Relaxed surfaces of Ba2Ir3O9 (I23)

Miller indices refer to the conventional cell with roughly a = 9.5 Å. A slab's termination, or an adsorbate's site, needn't be the most stable one. Unless it was free, the lattice is the bulk crystal's, which may come from another functional.

A (110) slab with CH3 added as an adsorbate (8 Ba, 1 C, 3 H, 12 Ir and 36 O atoms), relaxed in RPBE with the first 28 atoms held:
60
Lattice="8.3461 0 0 -2.7792 7.8698 0 0 0 29.2614" pbc="T T F"
O 3.179 3.804 6.603
O 3.586 0.984 6.713
O 5.885 4.116 6.663
Ir 4.656 2.621 6.754
O -0.732 6.391 6.794
O 6.328 1.404 6.858
Ba 4.381 6.352 6.989
Ir -1.009 4.723 7.814
Ir 0.78 7.226 7.766
Ba 1.681 2.376 8.348
O 0.744 5.364 8.512
O 8.168 0.266 8.693
O 4.782 2.408 8.716
O 2.564 7.511 8.701
Ir 6.446 1.319 8.826
O -0.848 3.028 8.877
O 6.13 5.554 9.116
O 2.601 0.057 9.365
Ir -1.913 7.257 10.142
O 6.27 1.319 10.863
O 0.771 1.09 11.203
Ba 6.035 3.935 11.203
O 4.796 6.78 11.203
Ba 1.701 7.001 11.203
O -0.844 6.351 11.544
Ir 7.479 0.613 12.265
O -0.845 2.433 13.124
O 3.133 7.756 13.298
O 3.129 0.205 13.433
O 4.785 2.516 13.634
O 6.254 4.955 13.639
Ir -0.876 6.523 13.56
O 0.735 5.345 13.711
O -2.437 7.78 13.669
Ba 1.699 2.437 13.836
Ir 4.686 0.746 14.584
Ir 6.414 3.196 14.597
Ba 4.467 6.338 15.362
O 2.591 4.264 15.537
O 6.3 1.439 15.553
O -0.23 3.628 15.625
O -0.778 6.472 15.573
Ir 0.865 5.294 15.712
O 3.377 1.598 15.836
O 1.927 6.978 15.791
O 5.328 3.96 16.107
Ir 3.625 3.276 16.961
O 0.681 5.282 17.743
Ba 3.252 0.084 17.839
O 1.925 2.934 17.944
Ba 7.105 3.056 17.929
O 3.485 4.92 18.042
O 4.643 2.231 18.219
Ir 1.914 4.536 19.151
O 0.17 3.879 20.064
O 2.548 4.998 20.716
H -0.765 5.671 20.694
C -0.41 4.69 21.077
H -1.281 4.166 21.507
H 0.316 4.892 21.883

A (110) slab with CH3 added as an adsorbate (8 Ba, 1 C, 3 H, 12 Ir and 36 O atoms), relaxed in RPBE with the first 28 atoms held:
60
Lattice="8.3461 0 0 -2.7792 7.8698 0 0 0 29.2614" pbc="T T F"
O 0.54 3.701 6.757
O 2.011 6.319 6.952
Ir 1.761 4.668 7.654
O 4.748 2.321 8.487
Ba 3.453 0.128 8.685
O 2.039 2.889 8.746
O 3.471 4.876 8.694
Ba 7.175 3.021 8.822
O 0.602 5.313 9.122
Ir 3.66 3.29 9.76
O 5.359 3.948 10.665
O 3.487 1.602 10.839
O 1.939 6.957 11.005
Ir 0.869 5.289 11.09
O 6.335 1.423 11.209
O -0.205 3.624 11.179
O 2.577 4.231 11.202
O -0.768 6.448 11.207
Ba 4.483 6.336 11.399
Ir 4.697 0.741 12.151
Ir 6.432 3.194 12.151
Ba 1.699 2.402 12.904
O 4.795 2.512 13.094
O 6.269 4.949 13.124
O 0.773 5.357 13.096
O -2.431 7.773 13.101
Ir -0.864 6.515 13.212
O 3.13 0.21 13.298
O 3.124 7.747 13.475
O -0.844 2.435 13.647
Ir 7.483 0.598 14.499
O -0.821 6.307 15.234
Ba 6.035 3.876 15.478
O 4.806 6.779 15.54
O 0.766 1.063 15.558
Ba 1.699 7.06 15.638
O 6.264 1.275 15.956
Ir -1.901 7.25 16.598
O -0.179 7.849 17.433
O 6.144 5.544 17.57
O 4.722 2.517 17.781
O -0.761 3.035 17.783
Ir 6.434 1.366 17.97
O 8.158 0.298 18.079
O 2.66 7.472 18.186
O 0.918 5.247 18.376
Ba 1.73 2.221 18.461
Ir -0.913 4.743 18.794
Ir 0.967 7.106 19.168
Ir 4.897 2.536 19.71
Ba 4.558 6.36 19.787
O 5.989 4.143 19.93
O -0.733 6.365 19.875
O 3.641 1.001 19.966
O 6.528 1.414 19.984
O 3.448 3.605 20.161
H 2.138 5.475 21.032
C 1.745 6.504 21.038
H 2.472 7.225 21.446
H 0.885 6.517 21.719

A (110) slab (8 Ba, 12 Ir and 36 O atoms, net moment 1.3 μB), relaxed in r2SCAN with the first 25 atoms held:
56
Lattice="8.1948 0 0 -2.7399 7.7232 0 0 0 29.029" pbc="T T F"
O -0.823 2.962 12.168
Ir 6.328 1.317 12.269
O 8.026 0.29 12.371
O 4.703 2.471 12.375
O 0.781 5.236 12.365
O 2.554 7.389 12.371
Ba 1.709 2.387 12.499
Ir -0.843 4.576 13.309
Ir 0.86 6.987 13.309
Ba 4.436 6.249 14.12
O 3.413 0.994 14.248
O 6.254 1.375 14.244
O 3.088 3.778 14.248
O -0.764 6.327 14.254
Ir 4.622 2.521 14.35
O 5.825 4.055 14.451
O 0.358 3.702 14.578
O 1.91 6.274 14.796
Ir 1.886 4.457 15.597
O 4.633 2.344 16.317
O 1.987 2.771 16.648
Ba -1.017 2.909 16.648
O 3.51 4.927 16.648
Ba 0.382 7.709 16.649
O 0.7 5.122 16.98
O 3.312 7.424 7.975
O -0.767 2.358 8.225
Ir 7.183 0.717 8.874
O -0.841 6.099 9.726
O 0.686 0.933 9.913
Ba 5.973 3.96 9.958
O 4.681 6.666 10.008
Ba 1.625 6.735 10.054
O 6.041 1.32 10.325
Ir -1.88 7.072 10.964
O 2.572 0.014 11.797
O 6.086 5.412 12.063
Ir 3.592 3.255 17.702
O 5.317 3.91 18.438
O 3.267 1.574 18.719
O 1.911 6.844 18.875
Ir 0.87 5.161 18.974
O -0.794 6.24 19.046
O -0.174 3.49 19.11
O 2.579 4.15 19.107
O 6.214 1.411 19.206
Ba 4.44 6.262 19.271
Ir 4.502 0.779 19.95
Ir 6.257 3.245 20.008
Ba 1.638 2.407 20.833
O 4.715 2.456 20.93
O 0.78 5.255 20.904
Ir -0.894 6.475 20.986
O -2.332 7.681 21.037
O 3.098 0.185 21.133
O 6.277 4.848 21.053

A (110) slab (8 Ba, 12 Ir and 36 O atoms, net moment 1.9 μB), relaxed in r2SCAN with the first 25 atoms held:
56
Lattice="8.1948 0 0 -2.7399 7.7232 0 0 0 29.374" pbc="T T F"
O -0.823 2.962 12.168
Ir 6.328 1.317 12.269
O 8.026 0.29 12.371
O 4.703 2.471 12.375
O 0.781 5.236 12.365
O 2.554 7.389 12.371
Ba 1.709 2.387 12.499
Ir -0.843 4.576 13.309
Ir 0.86 6.987 13.309
Ba 4.436 6.249 14.12
O 3.413 0.994 14.248
O 6.254 1.375 14.244
O 3.088 3.778 14.248
O -0.764 6.327 14.254
Ir 4.622 2.521 14.35
O 5.825 4.055 14.451
O 0.358 3.702 14.578
O 1.91 6.274 14.796
Ir 1.886 4.457 15.597
O 4.633 2.344 16.317
O 1.987 2.771 16.648
Ba -1.017 2.909 16.648
O 3.51 4.927 16.648
Ba 0.382 7.709 16.649
O 0.7 5.122 16.98
O 7.159 1.475 7.479
Ir 7.36 0.911 9.08
O -0.888 6.005 9.708
O 0.887 0.937 9.842
O 4.641 6.815 9.985
Ba 1.578 6.685 10.143
O 5.861 1.25 10.202
Ba 5.83 3.926 10.153
Ir -1.856 7.043 10.983
O -0.169 7.701 11.789
O 6.05 5.42 12.092
Ir 3.591 3.262 17.698
O 5.317 3.793 18.554
O 3.228 1.583 18.686
O 1.928 6.878 18.823
Ir 0.873 5.202 18.948
O -0.806 6.312 18.913
O -0.133 3.511 19.09
O 2.559 4.167 19.105
O 6.297 1.328 19.233
Ba 4.434 6.156 19.358
Ir 4.519 0.861 19.849
Ir 6.4 3.164 20.129
Ir -0.728 6.444 20.842
O 4.684 2.484 20.891
O 6.199 4.917 20.921
O 0.872 5.244 20.931
Ba 1.644 2.476 20.966
O 3.162 0.248 21.073
O -2.179 7.538 21.07
O -0.874 2.494 21.507

A (310) slab (16 Ba, 24 Ir and 72 O atoms, net moment 1.3 μB), relaxed in r2SCAN with the first 46 atoms held:
112
Lattice="9.4554 0 0 -4.7277 14.9285 0 0 0 27.7771" pbc="T T F"
O 4.867 14.228 11.682
O 2.781 8.813 11.781
O 4.588 4.351 11.882
Ir 4.726 8.856 11.922
O 0 8.726 11.967
Ba -1.792 14.197 12.03
O -2.783 8.903 12.054
Ir 4.729 12.407 12.309
Ir -1.476 7.459 12.391
Ir 1.475 7.459 12.391
Ir 4.729 2.51 12.474
O 6.672 6.014 12.729
Ba 7.663 0.72 12.753
O 0 6.191 12.816
Ir 4.726 6.061 12.86
O 4.588 10.566 12.9
O 2.781 6.104 13.002
O 4.867 0.689 13.101
Ba 1.789 10.807 13.161
O 3.23 12.956 13.49
O -3.229 12.665 13.586
O 4.732 7.871 13.659
O 3.41 2.979 13.889
O 6.05 2.979 13.889
O 0.004 13.015 14.118
O 1.498 8.222 14.191
O -1.497 7.93 14.287
Ba -2.938 10.079 14.616
O 4.867 5.268 14.676
O -1.947 14.782 14.775
O -0.14 10.32 14.877
Ir -0.002 14.825 14.917
Ba 7.663 5.238 15.024
O 4.727 14.695 14.961
O 1.945 14.872 15.048
Ir 4.729 3.448 15.303
Ir -3.253 13.428 15.386
Ir 3.251 13.428 15.386
Ir 0.001 8.479 15.469
Ba 2.935 6.689 15.747
O 1.945 11.983 15.723
O 4.727 12.16 15.81
O 4.588 1.607 15.895
Ir -0.002 12.03 15.855
O -1.947 12.074 15.996
O 0.139 6.659 16.095
O 1.383 6.144 8.051
O -0.12 1.123 8.196
O -3.355 11.073 8.272
O 3.223 10.965 8.377
O 7.471 2.914 8.842
O 0.229 8.433 8.811
Ba 2.014 13.11 8.773
O 4.694 2.731 8.933
Ir -0.069 2.9 8.929
O 1.866 2.92 8.922
O 4.579 13.324 8.852
Ba 2.874 8.428 8.981
Ir 0.154 6.614 9.296
Ir 3.172 1.601 9.418
Ir 4.75 11.465 9.427
Ir 6.192 1.601 9.482
O 4.722 0.296 9.597
O 1.937 0.155 9.706
Ir 0.032 0.083 9.833
O -0.229 4.718 9.758
Ba -1.816 9.668 9.842
O 7.518 0.189 10.037
O 4.891 9.597 10.079
Ba 6.457 4.94 10.185
O -1.437 7.042 10.419
O 0.065 1.928 10.618
O 1.647 6.679 10.637
O -3.414 11.927 10.893
O 3.404 11.966 10.882
O 4.733 7.042 11.126
O 3.221 1.933 11.324
O 6.277 2.333 11.252
Ba 1.779 4.154 11.553
Ba 1.741 1.788 16.172
O 3.208 4.015 16.444
O 6.266 3.638 16.529
O -0.015 13.842 16.656
O -1.315 8.924 16.9
O 1.314 8.953 16.884
O 0.04 4.062 17.117
O -3.31 14.194 17.22
O 3.122 13.859 17.273
Ba 6.375 1.035 17.723
O 7.476 5.795 17.724
O 0.175 11.283 17.696
O -0.3 1.338 17.751
Ir 0.004 5.871 17.939
Ba 2.895 11.291 18.019
O 1.907 5.809 18.074
O 4.664 5.67 18.181
Ir 3.116 4.349 18.348
Ir 6.138 4.386 18.291
Ir 0.026 9.417 18.349
Ir 4.587 14.364 18.493
Ba -1.9 12.449 18.65
Ir -0.146 3.034 18.763
O 1.8 3.012 18.808
O 4.647 3.235 18.836
O 7.417 3.089 18.934
O -0.151 7.561 18.927
Ba 6.758 7.762 19.071
O 5.019 12.633 19.104
O -1.509 9.931 19.38
O 1.383 9.806 19.501
O -0.161 4.817 19.56
O 3.391 14.86 19.743

A (211) slab (16 Ba, 24 Ir and 72 O atoms, net moment 2.4 μB), relaxed in r2SCAN with the first 51 atoms held:
112
Lattice="8.1948 0 0 -0.02 13.356 0 0 0 31.0702" pbc="T T F"
O 4.613 0.334 12.556
Ba 1.689 4.152 12.595
O 7.347 8.533 12.623
Ba 1.678 9.209 12.597
Ir 4.602 2.301 12.731
O 4.683 4.277 12.679
O 4.673 9.075 12.675
O 1.967 0.003 12.983
Ba 7.158 0.004 13.122
O 7.351 4.484 13.17
Ir 6.297 10.02 13.334
Ir 3.57 12.308 13.453
O 7.991 10.96 13.736
O 0.338 2.074 13.912
O 3.068 2.404 13.988
Ba 5.819 6.681 14.06
O 5.274 11.508 14.083
O 5.805 2.202 14.265
O 2.528 10.96 14.36
Ir 1.866 1.056 14.669
Ir 7.332 3.344 14.785
O 3.49 0.005 15.14
O 6.11 9.083 15.066
O 0.66 13.03 15.335
O 0.761 4.289 15.444
O 0.757 9.088 15.447
Ir 0.831 11.063 15.386
O 6.106 4.613 15.623
O 7.331 7.016 16.418
O 1.89 1.859 16.484
O 7.411 2.401 16.537
Ba 4.415 2.535 16.459
Ba 4.406 10.834 16.456
O 7.4 10.959 16.541
Ir 7.32 8.983 16.593
O 4.684 6.685 16.845
Ba 1.68 6.686 16.983
O 1.874 11.166 17.032
Ir 0.84 3.346 17.196
Ir 6.308 5.634 17.314
O 2.534 4.286 17.597
O 3.056 8.756 17.774
O 5.785 9.086 17.849
Ba 0.362 0.007 17.922
O 8.012 4.834 17.945
O 0.327 8.884 18.127
O 5.266 4.286 18.221
Ir 4.583 7.738 18.53
Ir 1.854 10.026 18.646
O 0.653 2.41 18.927
O 6.208 6.687 19.001
O 1.029 9.831 7.573
O 0.513 4.706 7.925
O 2.032 7.04 8.582
O 4.63 1.815 8.767
Ba 6.887 10.622 8.818
Ba 7.457 2.602 8.873
Ir 1.676 8.855 8.894
O 7.46 6.825 9.12
O 1.895 2.083 9.165
Ba 4.537 6.562 9.303
O 4.536 11.136 9.298
Ir 0.836 5.651 9.446
Ir 3.531 3.064 9.554
O 5.259 4.183 9.846
O 2.582 4.752 9.908
O 5.743 8.731 10.013
Ba 3.212 13.274 10.123
O 3.041 8.915 10.303
O 0.355 9.238 10.26
O 8.06 4.275 10.521
Ir 7.332 7.73 10.825
Ir 4.535 10.021 10.899
O 0.853 6.702 11.171
O 3.28 2.323 11.312
Ir 6.311 4.389 11.521
O 6.097 6.356 11.456
O 6.171 10.923 11.544
O 6.231 2.398 11.575
O 3.312 11.281 11.756
Ir 3.557 4.391 19.243
O 3.364 6.373 19.195
O 3.481 2.403 19.386
O 3.478 10.971 19.367
O 0.612 11.259 19.514
O 1.776 0.295 20.249
Ba 7.19 4.218 20.224
Ba 7.119 9.224 20.241
O 4.606 8.529 20.356
O 1.923 9.067 20.39
Ir 1.811 2.302 20.493
O 1.974 4.302 20.464
O 7.258 13.242 20.76
Ba 4.265 13.323 20.814
O 4.67 4.617 20.901
Ir 3.48 10.003 21.153
Ir 0.766 12.275 21.232
O 5.73 2.276 21.614
O 5.265 10.913 21.558
O 0.267 2.475 21.677
Ba 3.09 6.668 21.741
O 2.466 11.527 21.823
O 2.995 2.081 22.062
O 7.828 10.894 22.123
Ir 7.256 1.152 22.245
Ir 4.292 3.375 22.337
O 3.456 9.038 22.684
O 0.505 0.022 22.809
O 5.907 13.232 23.029
Ir 6.305 11.401 23.14
O 3.833 4.65 23.474
O 6.339 10.837 24.736

A (301) slab (16 Ba, 24 Ir and 72 O atoms, net moment 0.3 μB), relaxed in r2SCAN with the first 56 atoms held:
112
Lattice="9.4554 0 0 4.7277 14.9505 0 0 0 30.346" pbc="T T F"
Ba 6.517 4.832 12.344
O 9.316 5.185 12.307
O 12.686 14.631 12.355
O 6.226 14.534 12.646
O 4.732 0.22 12.684
Ba 7.663 9.681 12.747
O 4.867 9.941 12.979
Ir 1.475 1.482 13.112
Ir 7.979 1.482 13.112
O 9.595 7.973 13.244
O 4.732 2.744 13.54
Ba 2.935 8.233 13.476
O 1.498 3.38 13.577
O 7.958 3.283 13.869
O 4.588 12.729 13.916
Ba 11.245 13.082 13.88
Ir 9.456 4.558 14.136
O 9.455 1.063 14.381
O 6.672 0.887 14.471
Ir 4.726 1.021 14.512
O 2.781 1.16 14.562
O 8.137 5.971 14.607
O 10.778 5.971 14.607
O 12.236 10.782 14.651
Ir 4.726 10.922 14.701
O 6.672 11.055 14.743
O 9.455 10.88 14.832
Ir 9.456 7.385 15.077
O 7.958 8.66 15.345
Ba 6.517 13.811 15.334
O 9.316 14.164 15.297
O 10.954 8.563 15.636
Ba 2.935 3.709 15.737
O 4.732 9.199 15.673
O 9.595 3.97 15.969
Ir 7.979 10.461 16.102
Ir 10.93 10.461 16.102
O 4.867 2.001 16.234
Ba 7.663 2.262 16.466
O 4.732 11.723 16.53
O 10.954 12.359 16.567
O 9.316 6.757 16.906
Ba 6.517 7.111 16.87
O 7.958 12.262 16.859
Ir 9.456 13.537 17.126
O 9.455 10.042 17.371
O 6.672 9.867 17.46
Ir 4.726 10 17.502
O 3.41 0 17.597
O 6.05 0 17.597
O 7.509 4.811 17.641
O 12.236 10.14 17.552
Ir 9.454 4.95 17.691
O 1.945 5.084 17.733
O 4.727 4.908 17.822
Ir 4.729 1.414 18.067
O 9.151 9.913 8.099
Ba 6.53 10.143 8.078
O 7.418 7.914 8.708
O 11.26 8.174 8.721
Ir 9.305 8.128 8.833
O 4.666 7.983 8.885
O 3.045 5.761 9.202
O 4.457 11.054 9.273
Ba 11.31 10.698 9.414
O 9.389 6.336 9.699
Ir 3.132 7.376 9.974
Ir 6.096 7.591 10.145
O 9.462 8.752 10.65
O 6.252 9.477 10.573
O 4.622 3.546 10.833
Ba 1.786 4.141 10.807
O 3.224 9.19 10.928
Ir 4.667 10.572 11.093
O 4.649 6.865 11.242
O 11.367 6.837 11.443
Ir 9.417 6.997 11.54
O 5.928 12.033 11.479
O 7.442 7.136 11.565
O 12.824 11.983 11.583
O 2.769 1.861 11.696
Ir 4.698 1.99 11.795
O 6.655 2.032 11.775
O 9.463 1.925 11.909
Ir 4.719 13.384 12.16
Ba 11.29 7.804 18.255
O 4.543 8.203 18.341
O 3.316 2.631 18.489
Ba 12.282 12.733 18.582
O 6.153 2.577 18.656
O 9.461 3.308 18.716
O 9.68 12.867 18.895
Ir 3.261 4.416 19.082
Ir 6.228 4.42 19.12
O 5.009 11.216 19.202
Ba 7.767 11.233 19.272
O 9.394 5.795 19.485
O 6.266 6.374 19.529
O 3.264 6.255 19.847
Ir 4.767 7.505 20.181
O 4.72 4.133 20.367
O 1.947 3.918 20.483
Ir 9.516 4.174 20.52
O 5.902 9.093 20.53
O 7.578 4.11 20.569
O 3.425 8.821 20.812
Ir 4.412 10.426 20.825
Ba 7.575 6.494 21.657
O 5.019 6.849 21.953
O 4.026 11.602 22.009
O 9.71 5.125 22.202
Ba 2.943 5.356 22.235
